Relaxed structures: Y2FeAl4Ge2

One point defect at a time was put into Y2FeAl4Ge2: Ge-on-Al antisite; Y vacancy. The perfect cell has 36 atoms. Its lattice was held, and the atoms relaxed.

Y2FeAl4Ge2 (I4/mmm), relaxed in r2SCAN:
{"group": "I4/mmm", "cell": {"a": 4.122, "c": 19.586}, "sites": [["Al", "8g", 0, 0.5, 0.0647], ["Fe", "2a", 0, 0, 0], ["Ge", "4e", 0, 0, 0.3363], ["Y", "4e", 0, 0, 0.1826]]}

A neutral Ge-on-Al antisite in Y2FeAl4Ge2 (I4/mmm), 36-atom cell, relaxed in r2SCAN:
36
Lattice="0 -8.2438 0 8.2438 0 0 -2.061 -2.061 9.793" pbc="T T T"
Fe 4.123 -8.21 0.037
Fe 4.123 -4.156 0.034
Ge 4.121 -6.182 1.205
Al 2.029 -8.267 1.267
Al 6.215 -8.266 1.268
Al 0 -6.182 1.263
Al 2.029 -4.099 1.268
Al 6.215 -4.1 1.268
Al -0.001 -2.062 1.261
Al 4.122 -2.062 1.279
Ge 2.014 -6.182 3.233
Ge 6.23 -6.182 3.237
Ge 2.067 -2.061 3.213
Ge 6.177 -2.062 3.217
Y 4.122 -8.204 3.53
Y 4.122 -4.162 3.534
Y 0 -8.251 3.582
Y 0.001 -4.114 3.585
Y 2.065 -6.179 6.219
Y 6.179 -6.183 6.226
Y 2.062 -2.065 6.212
Y 6.182 -2.061 6.22
Ge 0 -8.246 6.588
Ge 4.122 -8.246 6.568
Ge 0.004 -4.119 6.606
Ge 4.119 -4.12 6.587
Al 2.061 -8.245 8.486
Al 6.183 -8.245 8.523
Al 0.002 -6.183 8.529
Al 4.12 -6.183 8.528
Al 6.183 -4.12 8.523
Al 0.002 -2.061 8.529
Al 4.12 -2.061 8.527
Al 2.061 -4.12 8.551
Fe 6.182 -6.182 9.783
Fe 6.182 -2.062 9.786

A neutral Ge-on-Al antisite in Y2FeAl4Ge2 (I4/mmm), 36-atom cell, relaxed in PBEsol:
36
Lattice="0 -8.1756 0 8.1756 0 0 -2.0439 -2.0439 9.7603" pbc="T T T"
Fe 4.089 -8.141 0.038
Fe 4.088 -4.122 0.034
Ge 4.087 -6.131 1.234
Al 2.016 -8.197 1.281
Al 6.16 -8.196 1.281
Al 0 -6.131 1.272
Al 2.016 -4.067 1.281
Al 6.16 -4.068 1.281
Al -0.001 -2.045 1.273
Al 4.088 -2.045 1.288
Ge 2 -6.131 3.233
Ge 6.176 -6.13 3.236
Ge 2.05 -2.044 3.219
Ge 6.126 -2.045 3.222
Y 4.088 -8.138 3.542
Y 4.087 -4.125 3.546
Y 0 -8.184 3.589
Y 0.001 -4.079 3.593
Y 2.048 -6.129 6.178
Y 6.127 -6.131 6.182
Y 2.045 -2.047 6.173
Y 6.131 -2.045 6.177
Ge 0 -8.177 6.548
Ge 4.088 -8.178 6.529
Ge 4.085 -4.086 6.547
Ge 0.004 -4.086 6.566
Al 2.044 -8.177 8.45
Al 6.132 -8.177 8.475
Al 0.004 -6.131 8.484
Al 4.084 -6.132 8.482
Al 2.044 -4.086 8.508
Al 6.131 -4.087 8.476
Al 0.004 -2.044 8.484
Al 4.084 -2.043 8.482
Fe 6.131 -6.131 9.75
Fe 6.131 -2.044 9.753

A neutral Y vacancy in Y2FeAl4Ge2 (I4/mmm), 36-atom cell, relaxed in r2SCAN:
35
Lattice="0 -8.2438 0 8.2438 0 0 -2.061 -2.061 9.793" pbc="T T T"
Fe 4.116 -8.236 0.01
Fe 0.008 -4.128 0.01
Al 2.051 -8.244 1.286
Al 6.194 -8.241 1.283
Al 0 -6.193 1.286
Al 4.122 -6.104 1.347
Al 2.14 -4.122 1.347
Al 6.105 -4.125 1.342
Al 0.003 -2.05 1.283
Al 4.119 -2.139 1.342
Ge 6.16 -2.084 3.137
Ge 2.087 -6.157 3.162
Ge 6.159 -6.158 3.153
Ge 2.086 -2.085 3.153
Y 4.12 -8.242 3.543
Y 0.002 -4.123 3.543
Y 0.001 -8.243 3.563
Y 2.074 -6.169 6.22
Y 6.166 -6.168 6.185
Y 2.076 -2.078 6.185
Y 6.166 -2.077 6.183
Ge -0.004 -8.248 6.582
Ge 4.124 -8.247 6.561
Ge -0.003 -4.12 6.561
Ge 4.123 -4.121 6.651
Al 2.067 -8.259 8.538
Al 6.178 -8.239 8.515
Al -0.016 -6.177 8.538
Al 6.17 -4.126 8.531
Al 0.005 -2.066 8.515
Al 4.117 -2.074 8.531
Al 4.138 -6.168 8.557
Al 2.075 -4.106 8.557
Fe 2.054 -6.19 9.719
Fe 6.189 -2.055 9.754

A neutral Y vacancy in Y2FeAl4Ge2 (I4/mmm), 36-atom cell, relaxed in PBEsol:
35
Lattice="0 -8.1756 0 8.1756 0 0 -2.0439 -2.0439 9.7603" pbc="T T T"
Fe 4.083 -8.17 0.009
Fe 0.006 -4.093 0.009
Al 2.036 -8.175 1.306
Al 6.14 -8.175 1.301
Al 0.001 -6.14 1.306
Al 4.087 -6.064 1.35
Al 2.111 -4.088 1.35
Al 6.065 -4.09 1.343
Al 4.086 -2.111 1.343
Al 0.001 -2.035 1.301
Ge 2.079 -6.097 3.178
Ge 6.098 -6.097 3.169
Ge 2.078 -2.078 3.169
Ge 6.098 -2.078 3.159
Y 0 -8.176 3.581
Y 4.088 -8.175 3.563
Y 0 -4.088 3.563
Y 6.122 -6.123 6.149
Y 2.052 -2.053 6.149
Y 6.123 -2.053 6.148
Y 2.051 -6.124 6.174
Ge 4.089 -8.177 6.525
Ge -0.001 -4.087 6.525
Ge -0.002 -8.178 6.552
Ge 4.089 -4.087 6.568
Al 2.051 -8.19 8.487
Al 6.125 -8.172 8.476
Al -0.015 -6.124 8.487
Al 4.102 -6.119 8.498
Al 2.057 -4.073 8.498
Al 6.119 -4.091 8.484
Al 0.004 -2.05 8.476
Al 4.085 -2.057 8.484
Fe 2.039 -6.137 9.688
Fe 6.136 -2.039 9.731
